Relaxed surfaces of Cs2Mg2RhSb3O12 (P-1)

Miller indices refer to the conventional cell with roughly a = 10.2 Å, b = 10.7 Å, c = 6.1 Å, alpha = 106.7°, beta = 90.0°, gamma = 90.0°. A slab's termination, or an adsorbate's site, needn't be the most stable one. Unless it was free, the lattice is the bulk crystal's, which may come from another functional.

A (001) slab (8 Cs, 8 Mg, 48 O, 4 Rh and 12 Sb atoms), relaxed in r2SCAN with the first 31 atoms held:
80
Lattice="10.1674 0 0 0.2822 10.6608 0 0 0 28.2792" pbc="T T F"
O 9.226 2.288 11.984
O 6.201 7.42 12.008
Cs 3.393 1.283 12.187
Mg 2.483 8.299 12.226
Sb 8.031 8.526 12.304
O 1.11 3.904 12.553
O 4.402 9.276 12.621
O 9.438 9.825 12.789
Sb 10.197 5.723 13.062
O 0.926 0.83 13.326
O 3.536 6.92 13.53
O 8.805 7.078 13.459
Rh 10.205 2.613 13.766
Sb 5.262 7.943 13.766
O 6.989 8.966 14.002
O 1.72 8.808 14.073
O 9.317 4.395 14.206
Sb 0.328 10.163 14.47
O 1.087 6.061 14.743
O 6.123 6.61 14.911
O 9.132 1.321 14.98
Sb 2.494 7.36 15.228
Cs 6.849 3.943 15.345
Mg 8.041 7.587 15.306
O 1.016 2.937 15.548
O 4.324 8.466 15.524
O 9.382 9.107 15.621
Mg 10.214 4.832 16.048
O 1.045 0.084 16.153
Cs 6.701 0.094 16.344
O 3.489 6.037 16.31
O 1.645 0.051 8.254
Sb 0.059 1.381 8.48
O 1.257 7.953 8.908
Cs 7.316 5.701 9.132
O 6.34 8.4 9.247
O 8.935 3.091 9.283
Sb 2.44 9.318 9.454
O 9.094 0.183 9.574
Mg 8.112 9.372 9.582
O 0.973 4.915 9.755
O 4.294 10.255 9.867
O 1.016 1.956 10.178
Mg 0.383 6.784 10.188
O 3.619 7.915 10.363
Cs 6.715 1.953 10.522
O 8.862 7.914 10.648
Sb 10.138 3.607 10.719
Rh 5.296 8.897 10.717
Cs 3.51 5.115 10.911
O 1.738 9.81 11.164
O 7.057 9.889 11.251
Mg 10.14 0.458 11.434
O 9.106 5.158 11.484
O 1.173 6.816 11.99
O 8.736 6.09 16.516
Sb 10.206 1.694 16.649
Rh 5.222 7.011 16.684
O 1.743 7.981 16.899
O 6.933 8.003 17.108
O 9.106 3.297 17.224
Cs 3.569 3.32 17.27
Mg 10.381 9.164 17.504
O 6.172 5.538 17.768
O 9.246 0.522 17.949
O 1.078 4.994 18.001
Mg 2.325 6.513 18.015
Sb 8.077 6.777 18.214
Cs 3.7 10.007 18.2
O 1.101 2.184 18.348
O 4.133 7.19 18.609
O 9.4 7.981 18.682
Sb 9.919 3.903 18.914
O 8.584 5.19 19.334
O 1.155 9.805 19.32
Rh 0.262 0.841 19.49
Sb 5.354 5.986 19.492
O 6.83 7.084 19.904
O 4.349 4.598 20.123
O 9.613 2.554 20.232

A (011) slab (12 Cs, 12 Mg, 72 O, 6 Rh and 18 Sb atoms), relaxed in r2SCAN with the first 55 atoms held:
120
Lattice="10.1674 0 0 0.3511 13.7905 0 0 0 30.9522" pbc="T T F"
O 3.536 2.594 12.366
O 8.805 2.768 12.37
O 4.402 5.113 12.55
O 1.368 11.922 12.492
Cs 7.2 12.918 12.738
O 9.438 5.538 12.936
Sb 5.262 3.419 13.016
Sb 0.354 10.314 13.016
O 1.087 1.3 13.097
Cs 3.676 7.711 13.294
O 6.123 1.725 13.483
O 9.508 8.707 13.54
O 1.72 4.07 13.663
O 6.989 4.244 13.666
Mg 0.397 13.422 13.753
Cs 3.824 11.618 14.033
Sb 2.494 2.268 14.09
O 1.208 6.816 14.132
O 9.48 11.545 14.21
Mg 8.041 2.44 14.258
O 3.489 0.61 14.504
Sb 0.328 5.127 14.6
O 8.726 0.591 14.733
O 1.393 9.926 14.744
O 4.324 3.143 14.829
O 9.382 3.68 15.191
Rh 5.228 1.345 15.29
Rh 0.32 8.24 15.29
O 1.425 12.8 15.39
O 1.73 2.099 15.848
O 9.414 6.554 15.837
O 6.483 13.338 15.751
Sb 0.312 11.353 15.98
O 6.967 2.08 16.077
Mg 2.414 0.25 16.323
O 1.327 4.935 16.37
O 9.599 9.665 16.449
Sb 7.962 0.422 16.491
Cs 6.983 4.862 16.548
Mg 0.242 3.058 16.828
O 3.818 12.236 16.915
O 9.087 12.41 16.918
O 1.299 7.773 17.04
O 4.333 0.964 17.098
Cs 7.131 8.769 17.286
O 9.369 1.389 17.484
Sb 0.285 6.166 17.564
O 1.369 10.942 17.645
Sb 5.545 13.061 17.564
Cs 3.607 3.562 17.843
O 6.405 11.367 18.031
O 9.439 4.558 18.088
O 6.92 0.096 18.214
O 2.002 13.712 18.211
Mg 0.328 9.273 18.301
Cs 7.062 3.136 8.379
O 1.321 5.361 8.577
O 6.349 5.872 9.089
O 1.864 8.181 9.1
Cs 3.382 1.682 9.496
Mg 0.254 4.013 9.542
O 1.281 11.021 9.518
O 9.414 2.23 9.592
Sb 2.517 6.372 9.651
O 3.691 4.74 9.932
Mg 8.033 6.576 9.851
Sb 0.646 9.306 10.081
O 1.126 0.21 10.318
O 8.865 4.897 10.257
O 4.236 7.183 10.325
O 9.388 7.997 10.361
Rh 5.316 5.569 10.674
Rh 0.489 12.409 10.803
O 1.314 3.142 10.912
O 6.255 3.734 11.208
Sb 0.073 1.678 11.26
O 9.542 10.676 11.297
O 1.71 6.164 11.373
O 7.053 6.281 11.62
Mg 2.55 4.37 11.826
O 1.432 9.032 11.868
Cs 7.026 9.063 11.945
O 9.67 13.788 11.883
Sb 8.032 4.545 11.973
Mg 0.281 7.182 12.302
O 1.133 2.697 18.643
Sb 2.762 11.932 18.623
O 9.366 7.434 18.71
Mg 8.324 12.097 18.821
Cs 3.831 7.263 18.959
O 3.7 10.216 19.008
Sb 0.281 1.007 19.164
O 1.287 5.818 19.296
O 9.064 10.253 19.295
O 4.586 12.734 19.378
O 9.661 13.355 19.707
Rh 5.481 10.927 19.787
Rh 0.307 4.098 19.863
O 1.358 8.516 20.174
O 6.438 9.142 20.153
O 1.995 11.757 20.416
O 9.513 2.414 20.474
Sb 10.16 7.163 20.486
O 7.196 11.67 20.61
Mg 2.586 9.941 20.746
O 1.419 0.739 20.831
O 9.58 5.435 21.06
Sb 8.415 10.154 21.127
Cs 7.082 0.894 21.245
O 1.511 3.598 21.233
Mg 0.393 12.699 21.348
O 8.918 8.243 21.461
O 4.399 10.293 21.6
Sb 5.677 8.873 21.929
O 9.751 11.073 22.044
O 4.747 7.312 22.075
Sb 0.55 1.969 22.156
Cs 3.98 13.153 22.295
O 9.623 0.406 22.579
O 7.148 9.73 22.751

A (101) slab (12 Cs, 12 Mg, 72 O, 6 Rh and 18 Sb atoms), relaxed in r2SCAN with the first 51 atoms held:
120
Lattice="10.6645 0 0 -2.0821 11.762 0 0 0 31.4684" pbc="T T F"
Mg 9.246 6.217 12.648
O 0.45 7.351 12.57
O 8 4.662 12.995
O 8.578 1.745 13.103
O 7.066 10.45 13.111
O 7.989 7.743 13.274
O 6.127 2.805 13.398
O 4.994 5.613 13.49
O 4.688 11.6 13.495
O 5.227 8.563 13.573
Sb 3.908 7.128 13.944
Cs 3.41 3.137 14.085
O 2.119 5.896 14.067
Cs 2.04 11.128 14.271
Mg 6.549 4.645 14.412
O 2.558 8.432 14.512
Rh 7.173 1.521 14.599
Rh 0.8 7.402 14.599
O -0.959 6.373 14.685
Mg 5.715 10.16 14.785
Cs -0.441 3.677 14.927
O -0.52 8.908 15.13
Cs -1.811 11.668 15.112
Sb 8.355 7.676 15.254
O 7.037 6.241 15.624
O 7.576 3.205 15.702
O 7.27 9.191 15.707
O 8.219 0.238 15.8
O 4.275 7.062 15.923
O 5.768 1.298 16.095
O 5.198 4.355 16.086
O 4.264 10.143 16.202
Mg 3.018 8.587 16.549
O 1.15 7.454 16.627
Sb 5.61 6.117 17.03
Sb 6.266 3.002 17.14
Sb -0.107 8.883 17.14
O 1.487 10.099 17.079
O 8.963 7.667 17.202
Sb 4.841 11.649 17.251
Mg 7.433 9.178 17.732
O -1.363 10.312 17.654
O 6.187 7.623 18.079
O 7.335 1.649 18.195
O 6.765 4.706 18.186
O 6.176 10.704 18.358
O 4.314 5.766 18.481
O 4.957 2.799 18.579
O 3.181 8.574 18.574
O 3.414 11.524 18.657
Sb 2.095 10.089 19.027
Cs 8.267 4.526 6.246
O -0.731 4.678 8.202
O 6.766 2.688 8.303
Cs 5.036 0.409 8.419
O 6.747 5.603 8.397
O 6.917 8.775 8.433
O 5.734 11.541 8.52
O 4.02 3.021 8.97
Sb 5.704 4.132 9.005
Cs 3.754 8.184 9.197
Mg 8.103 1.6 9.363
Rh 6.729 10.229 9.449
O 4.273 5.471 9.484
Rh 2.67 4.331 9.675
Mg 7.508 7.015 9.658
O 1.01 3.277 9.809
Sb -0.471 4.65 10.051
O 1.36 5.857 10.066
Cs 1.39 0.677 10.531
O 8.835 3.172 10.523
O 9.33 0.187 10.561
O 9.037 6.124 10.59
O 7.917 9.124 10.732
O 6.071 4.115 10.933
O 6.939 1.374 11.036
O 5.457 10.116 10.991
O 6.077 7.205 11.093
Mg 4.835 5.684 11.487
O 2.985 4.469 11.575
Sb 7.452 3.153 11.959
Sb 1.654 5.942 12.045
O 3.305 7.108 12.002
Sb 8.059 0.042 12.057
O 0.108 4.69 12.109
Sb 6.684 8.68 12.167
Cs 1.484 6.134 19.221
O 0.316 8.883 19.164
Cs 2.271 2.374 19.303
Mg 4.778 7.622 19.409
O 0.734 11.4 19.56
Rh 5.355 4.512 19.687
O 7.907 9.328 19.745
Rh -1.011 10.362 19.67
Mg 5.952 1.383 19.899
O 10.388 0.142 20.172
Sb 6.59 10.679 20.264
Cs 9.006 3.086 20.4
O 5.213 9.249 20.575
O 5.77 6.256 20.728
O 7.529 0.366 20.84
O 6.317 3.212 21.02
O 2.43 10.037 21.076
O 4.418 1.358 21.214
O 3.925 4.393 21.204
O 3.196 7.384 21.402
Mg 1.054 11.664 21.538
O -0.676 10.404 21.758
Sb 3.95 9.21 22.046
Sb 0.172 0.149 22.158
O 1.707 1.251 22.153
Sb 4.56 6.165 22.223
Cs 8.181 7.733 22.171
O 7.191 10.508 22.188
Sb 4.886 2.895 22.366
Mg 7.859 0.063 22.807
O 9.505 1.2 23.027
O 5.004 7.904 23.099
O 4.237 10.665 23.19
O 4.97 5.004 23.602

A (101) slab (12 Cs, 12 Mg, 72 O, 6 Rh and 18 Sb atoms), relaxed in r2SCAN with the first 51 atoms held:
120
Lattice="10.6645 0 0 -2.0821 11.762 0 0 0 31.4684" pbc="T T F"
Mg 9.246 6.217 12.648
O 0.45 7.351 12.57
O 8 4.662 12.995
O 8.578 1.745 13.103
O 7.066 10.45 13.111
O 7.989 7.743 13.274
O 6.127 2.805 13.398
O 4.994 5.613 13.49
O 4.688 11.6 13.495
O 5.227 8.563 13.573
Sb 3.908 7.128 13.944
Cs 3.41 3.137 14.085
O 2.119 5.896 14.067
Cs 2.04 11.128 14.271
Mg 6.549 4.645 14.412
O 2.558 8.432 14.512
Rh 7.173 1.521 14.599
Rh 0.8 7.402 14.599
O -0.959 6.373 14.685
Mg 5.715 10.16 14.785
Cs -0.441 3.677 14.927
O -0.52 8.908 15.13
Cs -1.811 11.668 15.112
Sb 8.355 7.676 15.254
O 7.037 6.241 15.624
O 7.576 3.205 15.702
O 7.27 9.191 15.707
O 8.219 0.238 15.8
O 4.275 7.062 15.923
O 5.768 1.298 16.095
O 5.198 4.355 16.086
O 4.264 10.143 16.202
Mg 3.018 8.587 16.549
O 1.15 7.454 16.627
Sb 5.61 6.117 17.03
Sb 6.266 3.002 17.14
Sb -0.107 8.883 17.14
O 1.487 10.099 17.079
O 8.963 7.667 17.202
Sb 4.841 11.649 17.251
Mg 7.433 9.178 17.732
O -1.363 10.312 17.654
O 6.187 7.623 18.079
O 7.335 1.649 18.195
O 6.765 4.706 18.186
O 6.176 10.704 18.358
O 4.314 5.766 18.481
O 4.957 2.799 18.579
O 3.181 8.574 18.574
O 3.414 11.524 18.657
Sb 2.095 10.089 19.027
Cs 8.268 4.518 6.251
O -0.72 4.662 8.204
O 6.768 2.686 8.302
Cs 5.058 0.404 8.376
O 6.746 5.598 8.399
O 6.89 8.762 8.435
O 5.75 11.544 8.506
O 4.021 3.013 8.974
Sb 5.705 4.127 9.007
Cs 3.778 8.184 9.182
Mg 8.106 1.594 9.364
Rh 6.735 10.227 9.449
O 4.271 5.464 9.484
Rh 2.671 4.323 9.679
Mg 7.506 7.02 9.655
O 1.014 3.27 9.817
Sb -0.47 4.646 10.054
O 1.362 5.852 10.066
Cs 1.391 0.626 10.426
O 8.834 3.173 10.523
O 9.331 0.195 10.566
O 9.038 6.123 10.586
O 7.921 9.119 10.73
O 6.07 4.114 10.935
O 6.939 1.375 11.037
O 5.462 10.114 10.993
O 6.078 7.203 11.095
Mg 4.836 5.684 11.487
O 2.987 4.469 11.578
Sb 7.452 3.152 11.958
Sb 1.655 5.942 12.044
O 3.304 7.109 12.002
Sb 8.06 0.042 12.055
O 0.108 4.692 12.112
Sb 6.684 8.681 12.164
Cs 1.485 6.133 19.222
O 0.316 8.883 19.164
Cs 2.271 2.373 19.301
Mg 4.777 7.621 19.41
O 0.734 11.399 19.561
Rh 5.355 4.512 19.686
O 7.906 9.328 19.744
Rh -1.011 10.362 19.67
Mg 5.952 1.383 19.899
O 10.388 0.142 20.172
Sb 6.59 10.679 20.264
Cs 9.006 3.086 20.399
O 5.214 9.249 20.576
O 5.773 6.256 20.728
O 7.529 0.366 20.839
O 6.317 3.212 21.02
O 2.43 10.036 21.077
O 4.417 1.358 21.213
O 3.925 4.393 21.204
O 3.2 7.384 21.398
Mg 1.054 11.664 21.538
O -0.676 10.404 21.758
Sb 3.95 9.21 22.046
Sb 0.172 0.148 22.158
O 1.707 1.25 22.154
Sb 4.561 6.165 22.221
Cs 8.186 7.733 22.166
O 7.191 10.507 22.188
Sb 4.886 2.895 22.366
Mg 7.859 0.063 22.807
O 9.505 1.2 23.027
O 5.002 7.904 23.101
O 4.237 10.666 23.189
O 4.972 5.004 23.601

A (01-1) slab (8 Cs, 8 Mg, 48 O, 4 Rh and 12 Sb atoms), relaxed in r2SCAN with the first 32 atoms held:
80
Lattice="10.1674 0 0 0.2132 10.6262 0 0 0 28.448" pbc="T T F"
O 8.805 10.61 11.985
O 3.536 10.518 12.132
O 1.114 4.529 12.198
Cs 6.77 4.643 12.352
Sb 10.197 9.262 12.405
O 9.169 2.871 12.662
O 4.111 2.283 12.936
O 1.11 7.465 12.987
Mg 7.828 1.43 13.242
Sb 2.28 1.198 13.302
O 9.226 5.805 13.409
O 5.909 0.398 13.453
O 1.087 10.474 13.617
Mg 10.197 3.95 14.041
Cs 3.393 5.08 14.134
O 9.317 8.79 14.092
O 1.517 2.615 14.356
O 6.754 2.802 14.491
Rh 5.015 1.748 14.713
Rh 10.205 7.062 14.713
O 3.275 0.695 14.935
O 8.513 0.882 15.07
O 0.926 5.334 15.334
Cs 6.849 9.044 15.292
Mg 10.214 10.173 15.385
O 9.156 3.649 15.809
O 4.12 3.099 15.973
O 1.016 8.318 16.017
Sb 7.749 2.299 16.124
Mg 2.201 2.067 16.184
O 9.132 6.658 16.439
O 5.919 1.214 16.49
Cs 8.12 9.179 6.729
O 9.847 7.082 7.98
Cs 3.321 3.26 8.146
O 6.614 0.814 8.59
O 3.25 10.152 8.689
Rh 10.189 5.51 8.929
Rh 5.038 10.601 9.02
O 8.923 9.757 9.187
O 0.95 3.737 9.43
Mg 10.164 8.33 9.564
O 9.172 1.904 9.887
Sb 7.826 0.523 10.133
O 4.101 1.423 10.127
O 1.118 6.596 10.141
Mg 2.219 0.273 10.359
O 9.195 4.919 10.561
O 6.126 10.079 10.613
O 1.161 9.453 10.843
Cs 3.669 7.788 10.923
Sb 0.07 3.083 11.052
O 9.218 7.816 11.349
O 6.752 1.843 11.362
O 1.488 1.75 11.512
Sb 5.062 0.894 11.792
Sb 10.254 6.172 11.811
O 0.937 0.647 16.603
Sb 10.142 4.915 16.972
O 6.762 3.673 17.231
Cs 3.566 9.44 17.163
O 1.309 3.487 17.351
O 9.157 9.648 17.367
Sb 4.989 2.701 17.761
Sb 10.241 7.974 17.771
O 8.633 1.676 17.894
O 1.121 6.229 18.024
Sb 10.157 0.429 18.201
O 3.234 1.661 18.176
O 9.125 4.556 18.64
Cs 6.677 6.456 18.601
O 3.857 4.091 18.69
O 1.116 9.403 18.793
Mg 7.777 3.094 18.921
Sb 2.16 3.118 19.051
O 6.014 2.344 19.335
O 9.332 7.364 19.356
O 0.787 1.648 19.487
Mg 0.215 5.691 19.733
O 1.456 4.28 20.339

A (201) slab (12 Cs, 12 Mg, 72 O, 6 Rh and 18 Sb atoms), relaxed in r2SCAN with the first 46 atoms held:
120
Lattice="10.6645 0 0 -3.8951 15.5759 0 0 0 28.9466" pbc="T T F"
Cs -0.441 7.731 12.129
Rh 7.173 5.586 12.522
O 1.15 11.856 12.503
Sb -0.107 13.374 12.522
O -1.363 14.893 12.542
Cs 4.122 3.442 12.916
O 7.576 7.537 13.016
O 5.198 8.751 13.004
O -1.701 12.245 12.978
Mg -3.232 13.847 12.985
O 7.309 0.79 13.094
O 6.176 15.493 13.079
Sb 5.61 10.723 13.32
Cs 0.271 4.227 13.535
Mg 7.797 2.695 13.718
O 6.187 12.49 13.821
Sb 2.095 15.131 13.912
O 4.64 0.972 14.024
O 5.768 5.864 14.009
O 3.181 13.55 13.978
O 8.219 4.765 14.077
Rh 2.882 0.028 14.442
Sb 6.266 7.816 14.442
O 0.306 14.006 14.431
O 1.562 1.625 14.453
O 4.314 10.866 14.807
O 9.352 2.081 14.906
O 6.765 9.767 14.874
O -2.772 14.659 14.86
Sb 10.438 0.5 14.972
O 6.346 3.142 15.063
Mg 4.736 12.936 15.166
Cs 1.597 11.404 15.348
Sb 6.923 4.908 15.563
O 6.357 0.138 15.805
O 5.224 14.841 15.79
Mg 5.1 1.784 15.899
O 3.569 3.386 15.906
O 7.335 6.88 15.88
O 4.957 8.094 15.868
Cs -2.254 12.189 15.968
O 3.232 0.738 16.342
Sb 1.975 2.257 16.361
O 0.719 3.775 16.381
Rh 5.36 10.045 16.361
Cs 2.309 7.9 16.755
O 5.676 14.867 8.168
Cs 2.687 14.312 8.442
Rh 9.294 0.969 8.892
O 4.952 11.955 9.148
O 9.492 2.896 9.23
O 6.902 4.15 9.227
Sb 7.359 6.258 9.487
Cs -1.64 15.542 9.712
Mg 5.739 13.62 9.837
Cs 3.338 6.933 10
O 7.742 1.291 10.109
O 8.052 7.951 10.135
O 4.966 9.141 10.087
Sb 3.937 10.725 10.166
O 2.512 12.186 10.239
O 2.177 9.724 10.344
O 10.215 0.252 10.426
Sb 8.062 3.346 10.53
Rh 0.88 11.188 10.648
O -0.497 12.735 10.644
O -0.898 10.188 10.882
O 7.356 13.063 10.893
O 8.583 5.278 10.986
O 6.041 6.375 10.997
Sb -2.215 11.527 11.23
O 4.344 14.256 11.191
Mg 6.479 8.438 11.29
Sb 8.743 0.447 11.764
O 7.05 10.358 11.936
O 9.119 2.402 12.036
O 4.266 11.32 12.03
Mg 3.048 12.999 12.031
O 6.809 3.64 12.06
O 1.492 14.491 12.075
O 0.393 1.131 16.802
Mg 9.546 2.755 16.814
O 5.844 11.975 16.801
O 8.227 4.356 16.938
O 5.453 5.268 16.864
O 3.35 13.159 16.97
Cs -1.468 8.612 17.166
Sb 3.793 15.194 17.262
O 8.379 1.376 17.62
Mg 5.95 7.1 17.561
O 2.682 5.458 17.7
O 5.178 2.451 17.808
Sb 4.136 4.069 17.793
O 6.492 9.263 17.858
O 4.01 10.38 17.852
Rh 1.028 4.504 18.239
O -0.281 6.074 18.189
Sb 4.64 12.319 18.245
O 2.346 2.902 18.257
Mg 6.828 2.029 18.68
O -0.632 3.57 18.692
O 5.038 14.149 18.668
O 2.541 15.573 18.66
O 7.458 6.498 18.754
Sb 8.52 4.872 18.913
O 4.475 7.733 18.944
Cs 3.727 0.171 19.166
Sb 5.32 9.401 19.391
O 4.42 4.745 19.532
Mg 3.186 6.266 19.634
O 7.5 3.506 19.696
O 1.819 7.713 19.911
O 5.209 11.364 19.887
Sb 0.157 6.809 20.007
O -1 8.325 20.046
Cs 10.088 1.103 20.076
O 1.319 5.156 20.082
Mg 7.901 7.535 20.378
O 9.188 5.78 20.636
O 6.473 8.831 20.751

A (02-1) slab (12 Cs, 12 Mg, 72 O, 6 Rh and 18 Sb atoms), relaxed in r2SCAN with the first 49 atoms held:
120
Lattice="10.1674 0 0 0.1443 13.7103 0 0 0 30.4891" pbc="T T F"
O 0.874 1.932 12.423
Rh 5.015 4.119 12.594
Sb 10.171 10.974 12.594
O 9.156 6.307 12.765
O 4.12 5.881 13.15
O 1.042 12.655 13.15
O 3.275 3.264 13.248
O 8.513 3.491 13.29
Sb 10.213 7.923 13.337
O 9.104 0.616 13.577
Sb 7.749 5.224 13.63
O 1.045 9.665 13.701
Mg 2.201 5.04 13.785
Cs 6.701 9.835 13.792
Mg 10 2.421 14.148
O 6.707 6.906 14.124
O 9.157 11.338 14.245
O 1.438 6.886 14.297
O 5.919 4.402 14.428
Cs 6.636 1.362 14.55
O 9.1 8.368 14.834
O 0.861 3.989 14.928
Sb 4.98 6.179 14.881
Rh 10.136 13.034 14.881
Cs 3.325 10.996 15.212
O 4.042 7.956 15.334
O 0.803 1.019 15.518
O 8.522 5.471 15.466
O 3.254 5.451 15.638
Mg 10.128 9.937 15.614
Cs 3.26 2.523 15.971
Mg 7.759 7.318 15.978
O 8.916 2.692 16.061
Sb 2.211 7.134 16.132
O 0.857 11.741 16.185
Sb 9.915 4.435 16.425
O 1.448 8.867 16.473
O 6.685 9.093 16.514
O 5.84 6.477 16.613
O 9.063 13.412 16.613
O 0.805 6.051 16.998
Sb 9.957 1.383 17.169
Rh 4.946 8.238 17.169
O 9.087 10.426 17.339
O 0.828 3.064 17.724
O 4.051 10 17.724
O 3.206 7.384 17.823
O 8.444 7.61 17.864
Sb 10.144 12.042 17.912
O 9.074 2.114 8.171
Cs 6.562 11.312 8.263
O 8.597 13.072 8.636
O 3.944 1.453 8.674
Sb 0.089 3.887 8.759
Cs 6.853 5.659 9.003
O 0.918 5.611 9.141
Sb 7.846 1.072 9.208
O 8.936 10.198 9.288
Mg 2.187 1.054 9.425
O 6.654 2.719 9.42
O 9.146 7.355 9.726
Mg 9.811 11.934 9.706
O 1.419 2.778 9.803
O 6.143 0.256 9.958
Sb 4.99 1.905 10.223
O 9.047 4.263 10.24
Rh 9.792 8.892 10.33
O 1.01 13.505 10.262
Cs 3.272 6.697 10.382
O 4.082 3.78 10.762
O 0.87 10.567 10.881
O 8.638 1.401 10.966
Mg 10.161 5.812 10.969
O 3.268 1.273 11.191
Mg 7.767 3.23 11.405
Cs 3.467 12.1 11.367
Sb 2.29 3.048 11.578
O 0.827 7.699 11.563
O 9.103 12.331 11.556
Sb 10.01 0.326 11.871
O 1.482 4.759 11.927
O 6.731 4.987 11.94
O 5.878 2.368 11.972
O 9.051 9.329 12.115
O 9.049 4.733 18.147
O 0.886 0.037 18.219
Sb 7.667 9.322 18.216
Mg 2.187 9.116 18.299
Mg 9.923 6.49 18.699
O 1.348 10.938 18.773
O 9.005 1.703 18.873
O 6.685 11.04 18.897
O 5.842 8.544 18.996
Cs 6.387 0.461 19.171
Cs 6.518 5.458 19.197
O 0.855 8.048 19.327
Rh 9.947 3.421 19.529
Sb 4.879 10.316 19.507
O 9.206 12.536 19.515
O 3.865 11.993 19.87
Mg 0.14 0.441 20.056
O 8.545 9.552 20.085
O 0.708 5.131 20.209
O 3.126 9.571 20.29
Sb 2.094 11.277 20.525
Mg 8.007 11.384 20.488
O 0.765 2.243 20.631
O 8.817 6.917 20.669
O 8.625 4.011 20.771
Cs 3.189 6.629 20.768
Sb 10.06 8.526 20.867
O 1.498 12.934 21.161
O 5.664 10.256 21.349
O 0.667 10.249 21.458
O 7.226 12.652 21.738
Sb 9.711 5.486 21.769
O 0.645 7.422 22.227
Rh 5.693 11.88 22.313
Cs 2.454 1.203 22.799
O 4.425 12.541 23.249

A (02-1) slab (12 Cs, 12 Mg, 72 O, 6 Rh and 18 Sb atoms), relaxed in r2SCAN with the first 49 atoms held:
120
Lattice="10.1674 0 0 0.1443 13.7103 0 0 0 30.4891" pbc="T T F"
O 0.874 1.932 12.423
Rh 5.015 4.119 12.594
Sb 10.171 10.974 12.594
O 9.156 6.307 12.765
O 4.12 5.881 13.15
O 1.042 12.655 13.15
O 3.275 3.264 13.248
O 8.513 3.491 13.29
Sb 10.213 7.923 13.337
O 9.104 0.616 13.577
Sb 7.749 5.224 13.63
O 1.045 9.665 13.701
Mg 2.201 5.04 13.785
Cs 6.701 9.835 13.792
Mg 10 2.421 14.148
O 6.707 6.906 14.124
O 9.157 11.338 14.245
O 1.438 6.886 14.297
O 5.919 4.402 14.428
Cs 6.636 1.362 14.55
O 9.1 8.368 14.834
O 0.861 3.989 14.928
Sb 4.98 6.179 14.881
Rh 10.136 13.034 14.881
Cs 3.325 10.996 15.212
O 4.042 7.956 15.334
O 0.803 1.019 15.518
O 8.522 5.471 15.466
O 3.254 5.451 15.638
Mg 10.128 9.937 15.614
Cs 3.26 2.523 15.971
Mg 7.759 7.318 15.978
O 8.916 2.692 16.061
Sb 2.211 7.134 16.132
O 0.857 11.741 16.185
Sb 9.915 4.435 16.425
O 1.448 8.867 16.473
O 6.685 9.093 16.514
O 5.84 6.477 16.613
O 9.063 13.412 16.613
O 0.805 6.051 16.998
Sb 9.957 1.383 17.169
Rh 4.946 8.238 17.169
O 9.087 10.426 17.339
O 0.828 3.064 17.724
O 4.051 10 17.724
O 3.206 7.384 17.823
O 8.444 7.61 17.864
Sb 10.144 12.042 17.912
O 9.072 2.112 8.172
Cs 6.569 11.304 8.245
O 8.592 13.069 8.641
O 3.941 1.463 8.672
Sb 0.098 3.907 8.758
Cs 6.843 5.657 8.992
Sb 7.847 1.073 9.207
O 1.002 5.578 9.188
O 8.944 10.196 9.268
Mg 2.185 1.055 9.421
O 6.655 2.725 9.428
O 9.095 7.362 9.746
Mg 9.809 11.933 9.706
O 1.408 2.771 9.802
O 6.14 0.262 9.957
Sb 4.989 1.91 10.22
O 9.05 4.281 10.236
Rh 9.784 8.897 10.33
O 1.01 13.504 10.262
Cs 3.283 6.717 10.394
O 4.082 3.786 10.765
O 0.87 10.568 10.882
O 8.636 1.403 10.968
Mg 10.166 5.828 10.96
O 3.267 1.279 11.188
Mg 7.775 3.238 11.397
Cs 3.467 12.102 11.361
Sb 2.285 3.052 11.573
O 0.822 7.7 11.561
O 9.102 12.332 11.557
Sb 10.01 0.327 11.87
O 1.478 4.758 11.938
O 6.725 4.986 11.942
O 5.873 2.375 11.976
O 9.05 9.331 12.116
O 9.048 4.734 18.146
O 0.886 0.036 18.218
Sb 7.668 9.322 18.216
Mg 2.186 9.116 18.299
Mg 9.923 6.489 18.7
O 1.35 10.939 18.772
O 9.003 1.703 18.872
O 6.685 11.039 18.898
O 5.842 8.543 18.996
Cs 6.389 0.461 19.174
Cs 6.518 5.458 19.199
O 0.854 8.048 19.327
Rh 9.945 3.422 19.528
Sb 4.879 10.315 19.507
O 9.207 12.536 19.515
O 3.867 11.992 19.872
Mg 0.141 0.442 20.056
O 8.544 9.55 20.084
O 0.708 5.132 20.207
O 3.126 9.571 20.29
Sb 2.093 11.277 20.525
Mg 8.008 11.383 20.488
O 0.761 2.243 20.634
O 8.818 6.917 20.671
O 8.624 4.011 20.774
Cs 3.188 6.629 20.771
Sb 10.061 8.525 20.868
O 1.501 12.936 21.16
O 5.663 10.25 21.35
O 0.665 10.251 21.456
O 7.225 12.647 21.741
Sb 9.711 5.483 21.769
O 0.648 7.424 22.228
Rh 5.692 11.874 22.313
Cs 2.467 1.215 22.783
O 4.42 12.531 23.246
